Relaxed structures from a DFT study of the aqueous equilibrium [MgF(H2O)5]⁺ ⇌ [MgF(OH)(H2O)4] + H⁺

They can include metastable forms and fragments. Learned potentials proposed many of the starting structures.

A dissolved species (1 F, 10 H, 1 Mg and 5 O atoms, charge +1, singlet), relaxed in B3LYP-D4 in a continuum of water:
17
pbc="F F F"
Mg -0.004 -0.108 -0.353
F 0.213 -0.822 -2.091
O -0.142 0.672 1.607
O -1.817 0.934 -0.725
O 0.997 1.686 -0.857
O -1.201 -1.737 0.278
O 1.754 -1.04 0.386
H -0.995 1.03 1.899
H 0.196 0.157 2.357
H -1.809 1.611 -1.419
H -2.606 0.396 -0.899
H 1.44 2.203 -0.166
H 1.618 1.658 -1.601
H -1.148 -2.045 1.197
H -1.173 -2.54 -0.265
H 2.29 -1.519 -0.266
H 2.388 -0.535 0.919

A dissolved species (1 F, 8 H, 1 Mg and 4 O atoms, charge +1, singlet), relaxed in B3LYP-D4 in a continuum of water:
14
pbc="F F F"
Mg 0.256 0.308 0.239
F 1.05 1.478 1.441
O 1.44 -1.318 0.793
O -1.403 -0.76 0.769
O -0.979 1.772 -0.586
O 0.891 -0.045 -1.669
H 1.774 -1.366 1.703
H 1.21 -2.229 0.549
H -2.291 -0.374 0.823
H -1.388 -1.511 1.382
H -1.741 1.55 -1.146
H -1.274 2.503 -0.019
H 1.658 -0.599 -1.882
H 0.795 0.589 -2.397

A dissolved species with 12 outer waters (1 F, 34 H, 1 Mg and 17 O atoms, charge +1, singlet), relaxed in B3LYP-D4 in a continuum of water:
53
pbc="F F F"
Mg -0.048 0.086 -0.447
F 0.505 -0.642 -2.211
O -0.571 0.768 1.465
O -1.742 1.044 -1.179
O 1.056 1.83 -0.804
O -1.251 -1.671 -0.109
O 1.638 -0.867 0.477
H -1.52 1.019 1.632
H -0.335 0.184 2.226
H -1.773 1.444 -2.085
H -2.609 0.632 -0.997
H 1.33 2.319 -0.001
H 1.835 1.811 -1.413
H -0.871 -2.246 0.594
H -1.273 -2.226 -0.927
H 2.351 -1.027 -0.181
H 2.058 -0.406 1.246
O -2.347 -0.007 4.483
H -1.442 -0.302 4.239
H -2.805 -0.812 4.771
O -1.057 -2.738 -2.617
H -0.392 -2.009 -2.643
H -0.545 -3.556 -2.706
O 3.077 1.635 -2.658
H 2.407 1.528 -3.368
H 3.324 0.713 -2.439
O 0.33 -2.881 1.794
H 0.999 -2.358 1.292
H 0.661 -3.791 1.832
O 0.789 1.039 -4.208
H 0.662 0.337 -3.518
H 0.86 0.57 -5.053
O 1.34 2.689 1.839
H 0.507 2.158 1.833
H 1.131 3.524 2.285
O -3.14 1.232 2.124
H -3.526 0.582 1.496
H -3.009 0.747 2.972
O 3.09 -1.085 -1.854
H 3.482 -1.887 -2.232
H 2.152 -1.063 -2.16
O 2.562 0.407 2.72
H 2.302 1.339 2.525
H 3.496 0.429 2.976
O -1.67 2.143 -3.659
H -1.599 3.109 -3.61
H -0.779 1.832 -3.953
O 0.201 -0.804 3.619
H 0.239 -1.661 3.138
H 1.102 -0.426 3.536
O -3.738 -0.514 0.058
H -2.952 -1.11 0.07
H -4.493 -1.061 -0.205

A dissolved species (1 F, 9 H, 1 Mg and 5 O atoms, singlet), relaxed in B3LYP-D4 in a continuum of water:
16
pbc="F F F"
Mg 0.021 -0.148 0.097
F 1.355 -1.502 0.323
O -1.406 -1.434 1.1
O 0.558 0.656 2.036
O 1.502 1.081 -0.901
O -1.372 1.253 -0.065
O -0.516 -1.031 -1.81
H 2.43 0.881 -0.701
H 0.197 -1.438 -2.326
H -2.34 -1.283 0.885
H 1.458 0.479 2.35
H -1.472 1.683 -0.923
H -0.984 -0.455 -2.434
H 1.421 2.042 -0.803
H 0.422 1.607 2.167
H -1.275 -2.39 1.006

A dissolved species (1 F, 7 H, 1 Mg and 4 O atoms, singlet), relaxed in B3LYP-D4 in a continuum of water:
13
pbc="F F F"
Mg -0.503 0.223 0.108
F -1.938 0.77 -0.969
O -0.277 0.418 2.022
O 0.569 2.017 -0.358
O -1.393 -1.691 0.414
O 0.974 -0.778 -0.958
H -0.95 -2.328 0.996
H 1.136 -1.728 -0.841
H 0.641 2.289 -1.287
H 0.143 1.228 2.339
H 1.45 2.161 0.02
H 1.839 -0.375 -1.134
H -1.69 -2.206 -0.352

A dissolved species (1 F, 5 H, 1 Mg and 3 O atoms, singlet), relaxed in B3LYP-D4 in a continuum of water:
10
pbc="F F F"
Mg 0.151 -0.564 0.45
F 1.687 -1.271 1.195
O -1.527 -1.375 0.833
O 0.132 1.401 0.984
O 0.495 -0.563 -1.558
H -2.348 -0.988 0.502
H -0.619 1.984 0.788
H 0.925 1.96 0.949
H 1.312 -0.203 -1.941
H -0.208 -0.381 -2.202

A dissolved species (1 F, 9 H, 1 Mg and 5 O atoms, singlet), relaxed in B3LYP-D4 in a continuum of water:
16
pbc="F F F"
Mg 0.196 -0.202 0.172
F 1.51 -1.561 0.346
O -1.51 -1.338 1.152
O 0.672 0.515 2.132
O 1.548 1.174 -0.73
O -1.375 1.052 0.183
O -0.38 -1.028 -1.725
H 1.175 1.899 -1.256
H 0.309 -1.462 -2.252
H -1.908 -0.476 0.843
H 1.572 0.36 2.458
H -1.777 1.3 -0.659
H -0.866 -0.467 -2.348
H 2.277 0.819 -1.263
H 0.48 1.444 2.335
H -1.924 -2.029 0.614

A dissolved species (1 F, 9 H, 1 Mg and 5 O atoms, singlet), relaxed in B3LYP-D4 in a continuum of water:
16
pbc="F F F"
Mg 0.085 0.149 0.414
F 0.909 1.292 1.686
O -1.905 0.3 1.196
O 0.133 -1.738 1.115
O -0.481 1.799 -0.811
O 1.903 -0.019 -0.728
O -0.84 -1.155 -1.201
H 0.105 2.572 -0.788
H -0.297 -1.324 -1.986
H 2.197 -0.917 -0.948
H -2.234 1.186 1.416
H 0.999 -2.151 1.225
H -2.082 -0.241 1.981
H -0.515 -1.791 -0.503
H -0.651 1.634 -1.752
H 2.674 0.405 -0.318

A dissolved species with 12 outer waters (1 F, 33 H, 1 Mg and 17 O atoms, singlet), relaxed in B3LYP-D4 in a continuum of water:
52
pbc="F F F"
Mg 0.195 0.82 0.43
F 1.037 2.455 1.192
O -1.694 1.194 1.352
O 0.796 -0.359 1.996
O -0.438 2.04 -1.17
O 1.925 0.413 -0.764
O -0.784 -0.814 -0.498
H -0.491 3.007 -1.091
H -0.233 -1.414 -1.058
H 2.399 -0.449 -0.702
H -2.01 2.116 1.519
H 1.388 0.141 2.574
H -1.825 0.688 2.178
H -1.262 -1.42 0.122
H -0.717 1.775 -2.083
H 2.604 1.106 -0.609
O -0.072 -4.183 0.356
H 0.636 -3.737 0.88
H -0.885 -3.714 0.64
O -2.514 3.796 1.606
H -2.496 4.136 2.513
H -1.724 4.197 1.165
O -3.118 -0.182 -1.903
H -2.312 -0.391 -1.375
H -3.597 0.471 -1.371
O -1.289 1.111 -3.57
H -0.701 0.347 -3.781
H -2.066 0.693 -3.134
O -1.399 -0.871 3.222
H -1.275 -1.093 4.156
H -0.466 -0.691 2.827
O 0.685 -2.715 -1.865
H 1.607 -2.534 -1.572
H 0.348 -3.358 -1.194
O -0.249 4.504 0.271
H 0.335 3.805 0.678
H 0.235 5.34 0.338
O 1.841 -2.678 1.668
H 1.43 -1.745 1.838
H 2.264 -2.95 2.496
O -2.135 -2.478 1.211
H -1.97 -1.974 2.053
H -3.095 -2.484 1.08
O 0.264 -1.127 -4.123
H 1.172 -0.908 -4.382
H 0.362 -1.714 -3.34
O 3.426 2.583 0.145
H 3.467 3.339 -0.459
H 2.546 2.659 0.6
O 3.067 -2.075 -0.622
H 4.005 -2.296 -0.72
H 2.784 -2.38 0.281

A dissolved species with 12 outer waters (1 F, 31 H, 1 Mg and 16 O atoms, singlet), relaxed in B3LYP-D4 in a continuum of water:
49
pbc="F F F"
Mg -0.083 0.275 0.523
F -1.021 0.768 -1.071
O -0.486 1.134 2.265
O 1.473 1.668 0.321
O -1.447 -1.28 0.971
O 1.308 -1.174 0.144
H -1.104 -1.875 1.69
H 0.961 -1.991 -0.303
H 1.866 1.898 -0.553
H -1.411 1.04 2.539
H 1.303 2.502 0.809
H 2.111 -0.929 -0.372
H -1.771 -1.869 0.246
O 3.372 -0.577 -1.584
H 4.317 -0.735 -1.443
H 3.275 0.379 -1.813
O -1.462 5.408 1.613
H -0.783 4.723 1.832
H -2.198 5.225 2.215
O 0.417 -3.271 -1.331
H 0.763 -2.853 -2.15
H -0.558 -3.15 -1.364
O 0.813 -0.414 3.951
H 1.752 -0.349 3.721
H 0.341 0.221 3.318
O 0.452 3.514 2.135
H 0.991 3.699 2.919
H 0.026 2.594 2.292
O 2.51 1.93 -2.188
H 2.889 2.696 -2.644
H 1.736 1.615 -2.732
O 0.373 0.789 -3.344
H -0.17 0.773 -2.518
H 0.728 -0.123 -3.428
O -0.322 -2.687 2.982
H 0.131 -1.907 3.402
H -0.929 -3.022 3.658
O -3.469 0.153 2.238
H -2.814 -0.416 1.773
H -3.763 -0.379 2.993
O -3.005 -0.409 -2.318
H -2.274 0.083 -1.86
H -2.813 -0.322 -3.264
O 1.606 -1.749 -3.34
H 1.99 -2.103 -4.156
H 2.367 -1.423 -2.802
O -2.304 -2.741 -1.176
H -3.036 -3.372 -1.101
H -2.648 -1.965 -1.694
